Relaxed structures: amorphous As37Si11.5Se51.5

A learned potential made each cell by melting and quenching, and set its density. DFT then relaxed only the atoms.

A cell of the glass (As30Se42Si9), relaxed in r2SCAN-D3:
81
Lattice="13.6086 0 0 0 13.6086 0 0 0 13.6086" pbc="T T T"
Si 7.806 13.195 0.126
Se 2.311 3.329 0.191
Si 6.143 5.584 0.221
As 2.278 10.279 0.193
As 11.593 4.615 0.379
Si 0.261 7.801 0.52
Se 2.527 7.934 0.681
Se 5.954 7.75 0.957
Se 9.894 8.052 1.144
Se 7.835 11.134 1.069
Si 9.651 5.783 1.17
As 1.618 1.332 1.439
Se 13.304 5.865 1.591
Se 6.962 0.796 1.829
Se 5.893 3.989 1.786
Se 13.096 9.542 1.814
As 11.426 2.647 1.898
Si 3.61 3.719 2.016
As 0.123 2.808 2.854
As 11.565 8.072 2.914
Se 4.548 11.71 2.857
Se 3.472 1.693 3.013
As 6.902 12.271 3.014
Se 8.886 5.096 3.181
Se 0.852 12.531 3.19
Se 2.865 5.45 3.297
Se 9.946 13.456 3.847
As 10.669 3.675 4.037
As 8.909 1.928 4.505
Se 11.07 9.864 4.62
As 1.776 10.874 4.781
Se 13.374 1.929 5.039
As 13.07 13.125 5.063
Se 3.188 8.211 5.207
As 4.061 11.67 5.209
As 3.898 4.488 5.258
Se 13.244 6.864 5.621
As 3.004 0.251 5.967
Se 9.66 6.853 6.031
Si 11.476 8.232 6.181
As 9.978 12.842 6.22
As 4.549 6.63 6.4
Se 7.874 11.569 6.378
Se 2.001 4.271 6.73
As 1.177 12.361 6.722
As 1.358 8.127 6.767
Se 9.417 1.487 6.861
As 6.262 0.983 7.568
Se 11.905 3.808 7.868
As 2.597 6.23 7.97
Se 3.983 0.285 8.176
As 9.48 6.042 8.246
Se 6.011 4.488 8.292
Se 11.684 9.137 8.262
As 7.083 12.356 8.465
As 13.193 5.617 8.749
Se 7.813 7.716 8.925
Se 13.567 0.799 9.134
As 11.299 7.128 9.506
Se 9.289 12.618 9.46
As 6.145 2.452 9.598
Se 2.216 9.957 9.883
As 12.193 2.615 10.083
As 6.828 5.938 10.113
Se 8.49 2.617 10.259
As 3.792 11.612 10.523
Se 0.033 4.376 10.794
As 4.792 7.115 10.919
Si 8.563 0.49 11.041
Si 0.342 13.545 11.228
Se 12.846 11.546 11.604
Si 0.897 10.015 11.77
Se 2.594 13.297 11.772
Se 6.512 13.435 11.841
Se 13.358 8.025 11.903
Se 4.483 5.208 12.308
As 6.096 8.704 12.395
Se 13.237 1.49 12.628
Se 4.491 10.626 12.825
Se 9.828 0.276 12.92
Se 8.265 5.276 12.985

A cell of the glass (As30Se41Si9), relaxed in r2SCAN-D3:
80
Lattice="13.5465 0 0 0 13.5465 0 0 0 13.5465" pbc="T T T"
Se 3.984 6.099 0.216
Se 7.844 7.318 0.222
Se 12.677 10.221 0.355
Se 6.663 3.901 0.693
Se 3.257 2.327 0.875
Se 4.448 9.416 1.096
As 4.689 11.835 1.154
As 6.041 6.142 1.48
Se 10.143 4.498 1.604
Si 9.234 6.569 1.867
Se 6.969 11.768 1.928
As 7.099 0.608 2.121
Se 10.825 8.173 2.155
Se 9.457 0.785 2.671
Se 1.504 8.699 3.169
Si 3.556 9.715 3.177
Se 3.385 11.982 3.228
Se 0.5 1.118 3.507
Se 1.718 4.709 3.499
Se 8.161 6.381 3.916
As 13.363 3.377 4.019
As 3.392 3.121 4.188
As 7.193 4.088 4.15
Se 4.941 4.983 4.312
Se 5.239 8.813 4.471
Se 6.533 0.882 4.59
Si 8.738 0.293 4.774
Se 12.214 10.526 5.117
Se 8.583 11.577 5.181
As 1.471 7.943 5.457
Se 11.17 7.167 5.763
As 0.396 0.513 5.866
As 10.02 3.642 5.958
As 0.274 2.942 6.448
Se 9.968 1.249 6.471
As 7.826 4.568 6.517
As 12.877 8.721 6.537
Se 2.686 0.521 6.624
As 2.759 2.95 6.615
As 9.354 8.497 6.56
Si 4.44 8.952 6.607
Se 2.373 9.912 6.553
As 10.378 10.87 6.635
Se 4.39 6.779 7.298
As 6.987 0.767 7.742
Se 5.843 10.36 7.751
As 11.211 4.508 7.999
Se 6.704 3.134 8.067
As 9.265 8.231 9.026
Se 0.156 6.24 9.089
Se 5.11 0.289 9.201
Se 8.636 0.044 9.529
As 3.525 6.804 9.542
As 1.481 8.292 9.494
Se 11.33 2.672 9.559
As 9.809 5.859 9.603
Se 11.369 9.102 9.93
Si 5.092 10.11 9.912
Se 2.953 10.945 9.871
Si 11.873 6.889 10.346
As 9.203 2.181 10.783
Se 5.176 8.028 10.779
Si 6.647 13.293 10.818
Se 4.258 3.398 11.205
Se 6.522 11.085 11.418
Se 2.033 0.385 11.479
Se 1.517 8.189 11.901
As 13.397 11.31 11.892
As 12.424 1.288 11.967
Se 0.943 4.093 12.013
As 2.217 10.484 12.147
Si 2.493 2.46 12.278
Se 6.812 1.074 12.531
Se 10.125 0.91 12.613
As 12.313 6.63 12.701
As 10.836 4.589 12.835
As 0.408 13.325 13.21
As 10.886 8.631 13.31
Si 4.564 3.926 13.419
As 12.816 3.176 13.502

A cell of the glass (As30Se42Si10), relaxed in r2SCAN-D3:
82
Lattice="13.6567 0 0 0 13.6567 0 0 0 13.6567" pbc="T T T"
As 13.309 0.384 0.382
Si 7.475 2.567 0.357
Si 9.225 4.904 0.42
Se 0.75 3.93 0.546
Se 11.403 1.628 1.15
As 0.588 8.916 1.319
As 5.492 0.475 1.371
Se 7.904 0.592 1.439
Se 2.597 7.58 1.36
As 1.366 11.268 1.377
As 12.619 11.942 1.504
Se 11.147 5.318 1.591
Si 12.529 3.491 1.81
Se 7.491 4.35 1.785
Se 8.779 9.411 2.036
As 2.492 4.168 2.162
Se 4.51 10.738 2.24
Si 3.927 8.608 2.899
Se 5.701 7.184 3.044
As 2.742 1.944 3.279
Se 5.154 1.894 3.277
Se 13.21 8.644 3.449
As 1.578 11.982 3.742
Se 12.934 12.761 3.742
As 9.495 10.766 3.85
Se 13.042 3.232 3.999
As 9.125 8.307 4.113
As 1.217 4.818 4.193
Si 1.085 9.837 4.647
Se 7.417 11.779 4.617
As 6.757 8.352 4.887
Se 3.074 8.749 5.003
Se 2.783 3.319 5.254
Se 8.655 4.925 5.397
Se 9.591 0.875 5.865
As 6.841 6.324 6.295
Se 0.185 9.885 6.727
As 8.293 12.639 6.671
Se 5.137 0.818 6.757
As 0.076 12.291 6.948
Se 10.112 11.004 6.992
Si 9.661 5.533 7.327
Se 11.935 5.82 7.312
Se 5.917 2.921 7.486
Si 10.721 0.769 7.82
Se 12.603 2.039 7.855
Se 8.394 7.348 7.873
Se 2.562 5.033 8.039
As 3.299 11.81 8.163
As 11.614 12.273 8.326
Se 4.277 8.253 8.413
Si 11.842 4.01 8.749
Si 4.171 3.58 8.833
As 4.709 0.091 9.002
Se 9.564 3.951 8.997
Se 1.192 12.394 9.085
Se 9.233 1.01 9.613
Se 3.019 1.75 9.554
Si 3.554 6.417 9.571
Se 12.385 9.379 9.679
As 6.278 10.762 9.718
As 3.912 10.149 9.935
Se 5.276 5.019 10.239
As 0.036 6.55 10.339
As 10.077 9.117 10.432
Se 9.28 12.414 10.438
Se 13.118 4.158 10.611
As 10.429 6.794 11.335
Se 7.021 9.041 11.271
Se 2.212 6.806 11.382
As 6.312 12.524 11.525
Se 12.623 13.334 11.841
As 13.001 9.595 11.988
Se 9.079 3.219 12.534
As 12.606 7.174 12.479
Se 4.004 12.286 12.463
As 10.46 12.525 12.542
As 10.668 10.018 12.694
As 7.072 10.682 13.064
Se 5.412 2.098 13.191
Se 8.835 6.951 13.157
As 4.66 10.214 13.505

A cell of the glass (As30Se42Si9), relaxed in r2SCAN-D3:
81
Lattice="13.6086 0 0 0 13.6086 0 0 0 13.6086" pbc="T T T"
As 3.239 6.572 0.201
Se 9.718 9.855 0.202
As 12.85 13.055 0.416
As 0.912 4.012 0.599
As 0.826 6.473 0.81
Se 1.355 0.518 0.856
As 3.38 4.165 0.95
Se 5.69 9.896 0.899
Se 7.736 6.935 1.654
As 4.091 11.38 1.996
Se 6.141 0.668 2.308
Se 9.714 13.056 2.306
Se 11.386 7.881 2.633
Si 6.476 8.591 2.595
Se 2.204 10.028 2.767
As 0.382 1.236 2.944
As 0.67 3.737 3.021
Se 11.929 4.116 3.34
Si 9.209 7.63 3.306
Si 8.129 0.683 3.43
Se 8.858 2.831 3.445
As 5.039 2.419 3.628
Se 4.812 7.578 3.777
Se 8.074 9.492 3.98
As 6.915 4.062 4.092
Si 11.688 6.218 4.201
Se 5.024 11.392 4.216
Se 2.346 0.834 4.272
Si 3.728 9.52 4.388
As 10.568 12.297 4.441
Se 9.552 6.183 5.049
Se 3.449 4.583 5.243
Se 11.702 0.654 5.337
As 8.254 12.768 5.302
Se 13.311 6.986 5.581
As 5.665 1.364 5.807
As 2.05 2.609 5.857
As 6.932 3.355 6.48
Se 3.048 8.969 6.477
Se 1.286 12.143 6.905
Si 4.963 4.519 7.003
As 3.634 1.409 7.326
As 13.549 5.251 7.301
Se 8.595 0.271 7.403
Si 10.87 0.365 7.423
Se 5.246 11.845 7.432
Si 3.116 10.969 7.609
Se 5.592 6.566 7.817
Se 1.939 6.15 8.204
Se 11.502 12.024 8.455
Se 11.584 2.128 8.693
Se 4.032 3.301 8.715
As 0.256 1.401 8.924
As 0.669 8.048 9.021
As 0.161 12.476 9.029
As 12.33 6.451 9.187
Se 8.749 6.168 9.693
Si 5.135 11.794 9.709
As 6.477 5.393 9.791
Se 3.132 10.689 9.877
Se 10.783 9.15 10.626
Se 6.978 10.85 10.655
Se 5.072 0.14 10.855
Se 13.228 5.102 10.967
Se 8.868 0.267 11.33
Se 0.582 1.644 11.303
Se 1.495 8.186 11.26
As 9.776 4.635 11.36
As 3.446 5.633 11.493
Se 5.577 6.796 11.531
As 12.119 0.658 11.963
As 11.006 11.013 12.127
As 6.899 12.752 12.145
As 9.195 8.125 12.182
As 13.2 7.108 12.336
Se 4.014 3.389 12.393
Se 7.78 3.75 12.415
Se 13.385 11.009 12.835
Se 10.358 6.201 13.125
As 8.823 1.747 13.259
Se 11.155 2.464 13.282

A cell of the glass (As30Se41Si9), relaxed in r2SCAN-D3:
80
Lattice="13.5465 0 0 0 13.5465 0 0 0 13.5465" pbc="T T T"
Si 4.409 1.878 0.424
As 1.003 8.488 0.58
Se 6.215 3.021 1.142
Se 11.137 8.011 1.327
Se 2.449 2.601 1.369
Se 4.512 13.339 1.357
As 12.911 11.377 1.587
Se 13.404 5.085 1.739
Se 1.625 10.495 1.742
Se 9.127 11.439 2.306
As 2.412 0.396 2.361
As 13.203 7.363 2.414
Se 4.449 7.551 3.068
Se 7.987 7.905 3.308
Se 5.577 10.896 3.382
As 9.586 9.61 3.86
Si 7.559 11.928 3.905
Se 7.226 0.647 3.987
As 6.019 8.766 4.446
Se 6.569 4.464 4.492
Se 3.257 0.783 4.605
Se 13.226 2.111 4.577
As 2.815 7.064 4.774
Se 11.055 6.014 5.1
Se 0.389 12.024 5.105
Se 2.432 9.368 5.396
Si 1.167 0.598 5.464
As 8.476 3.585 5.635
As 8.417 10.776 5.767
As 10.407 12.236 5.841
As 4.656 4.243 5.937
Si 7.715 1.372 6.115
As 9.954 7.626 6.507
Se 4.25 6.528 6.625
Si 13.434 2.887 6.716
Se 0.732 5.02 6.875
Si 12.034 5.369 7.065
As 7.658 6.749 7.089
As 1.082 9.015 7.316
Se 9.223 0.193 7.36
As 0.15 11.401 7.428
Se 11.351 10.753 7.459
Se 5.993 1.4 7.649
Se 1.187 1.27 7.659
Se 11.427 3.256 7.734
As 8.079 4.439 7.881
As 5.691 3.719 8.108
Se 11.336 7.023 8.434
Se 4.945 9.84 8.378
Se 8.037 7.889 9.207
As 2.706 9.739 9.244
Si 5.916 8.363 9.845
Se 11.801 0.427 10.133
Se 4.696 6.436 10.135
As 2.134 12.079 10.154
As 1.302 6.695 10.588
Se 0.055 10.812 10.627
As 8.482 12.459 10.707
As 9.593 1.156 10.846
As 5.056 13.163 11.033
Se 7.407 3.317 11.167
As 2.353 8.732 11.62
Si 12.098 12.297 11.599
Se 4.322 1.936 11.693
As 9.316 4.732 11.681
Se 12.729 6.823 11.834
Se 10.161 11.09 11.876
Se 6.055 9.114 11.978
Se 2.113 4.952 12.081
As 3.388 11.782 12.13
Se 12.638 3.094 12.335
As 4.372 7.409 12.338
Se 6.903 12.72 12.515
As 6.098 4.512 12.789
Si 0.016 5.03 12.998
Se 9.681 1.222 13.225
Se 8.018 5.902 13.337
As 10.509 3.416 13.484
As 12.392 9.546 13.493
Se 13.033 13.157 13.499

A cell of the glass (As30Se42Si10), relaxed in r2SCAN-D3:
82
Lattice="13.6567 0 0 0 13.6567 0 0 0 13.6567" pbc="T T T"
Se 0.127 12.591 0.071
As 1.71 0.665 0.581
As 0.16 2.619 0.594
Se 8.477 3.62 0.58
Se 8.74 7.267 0.877
Si 9.96 5.324 0.953
Se 12.347 8.157 1.113
Se 1.247 6.059 1.192
As 3.7 3.498 1.467
Se 11.963 1.497 1.729
Se 3.254 9.742 1.746
As 1.495 3.163 2.609
Se 11.128 5.11 2.894
Se 1.801 0.719 3.001
Se 4.501 5.088 3.044
As 11.106 9.127 3.02
As 1.645 8.552 3.062
Si 11.145 2.864 3.323
Se 12.325 11.191 3.286
As 5.935 7.944 3.778
Se 9.13 1.901 3.879
As 2.639 6.389 3.979
Se 7.795 6.493 4.25
As 12.319 7.793 4.883
Se 2.028 10.1 4.945
As 6.647 10.087 4.868
Se 4.4 13.407 5.092
Si 13.559 10.875 5.193
Se 9.014 9.872 5.325
As 4.264 2.162 5.368
Se 12.127 2.838 5.399
Se 4.338 7.364 5.464
Si 8.752 7.651 5.921
Si 9.992 2.247 5.964
Se 1.914 2.441 6.067
Se 10.722 6.545 6.219
Se 13.59 12.903 6.255
Se 12.358 9.493 6.541
As 6.201 13.368 6.739
Se 8.711 3.853 6.967
As 1.241 6.286 6.982
Se 10.148 0.388 7.322
As 6.739 9.913 7.313
Se 5.568 1.913 7.431
Si 1.817 4.1 7.646
Se 7.393 7.633 7.781
As 2.784 0.158 8.027
Se 4.443 9.957 8.148
As 1.075 12.047 8.21
As 4.729 12.279 8.529
As 3.14 6.74 8.621
Se 3.82 4.402 8.715
As 13.303 6.055 8.916
As 8.52 1.077 8.99
Se 0.035 3.647 9.001
As 9.729 3.199 9.074
Se 1.272 9.054 9.736
Se 8.297 10.916 10.021
Se 11.862 10.975 10.001
Se 2.262 1.105 10.14
As 0.236 13.378 10.18
As 1.479 6.762 10.473
Se 8.22 4.221 10.653
Se 5.31 13.046 10.707
As 9.776 0.044 10.908
Se 5.082 7.379 11.245
Si 10.11 10.173 11.23
Se 10.439 7.93 11.315
As 13.476 9.876 11.448
Si 7.014 11.858 11.687
Se 11.043 1.896 11.773
As 4.419 9.633 11.765
As 1.322 11.823 11.799
Si 9.678 3.644 12.295
Se 8.104 13.629 12.652
Se 11.37 5.091 12.828
Se 6.222 10.417 13.243
As 2.757 4.988 13.388
As 2.825 8.516 13.395
Se 10.003 10.688 13.449
As 4.531 6.751 13.552
Si 10.44 8.435 13.556
